Relaxed structures from a DFT study of gaseous Ta(NH2); name: amidotantalum

They can include metastable forms and fragments. An ion may have rearranged or come apart. Learned potentials proposed many of the starting structures.

The neutral form of Ta(NH2) (2 H, 1 N and 1 Ta atoms, triplet), relaxed in ωB97X-D3(BJ):
4
pbc="F F F"
Ta 0.169 1.642 -0.563
N -0.019 -0.182 0.063
H 0.621 -0.94 -0.154
H -0.771 -0.519 0.654

The cation of Ta(NH2) (2 H, 1 N and 1 Ta atoms, charge +1, quartet), relaxed in ωB97X-D3(BJ):
4
pbc="F F F"
Ta 0.151 1.609 -0.56
N -0.004 -0.166 0.079
H 0.637 -0.923 -0.151
H -0.783 -0.519 0.631

The anion of Ta(NH2) (2 H, 1 N and 1 Ta atoms, charge -1, quartet), relaxed in ωB97X-D3(BJ):
4
pbc="F F F"
Ta 0.167 1.704 -0.564
N -0.019 -0.2 0.066
H 0.63 -0.951 -0.144
H -0.778 -0.553 0.641
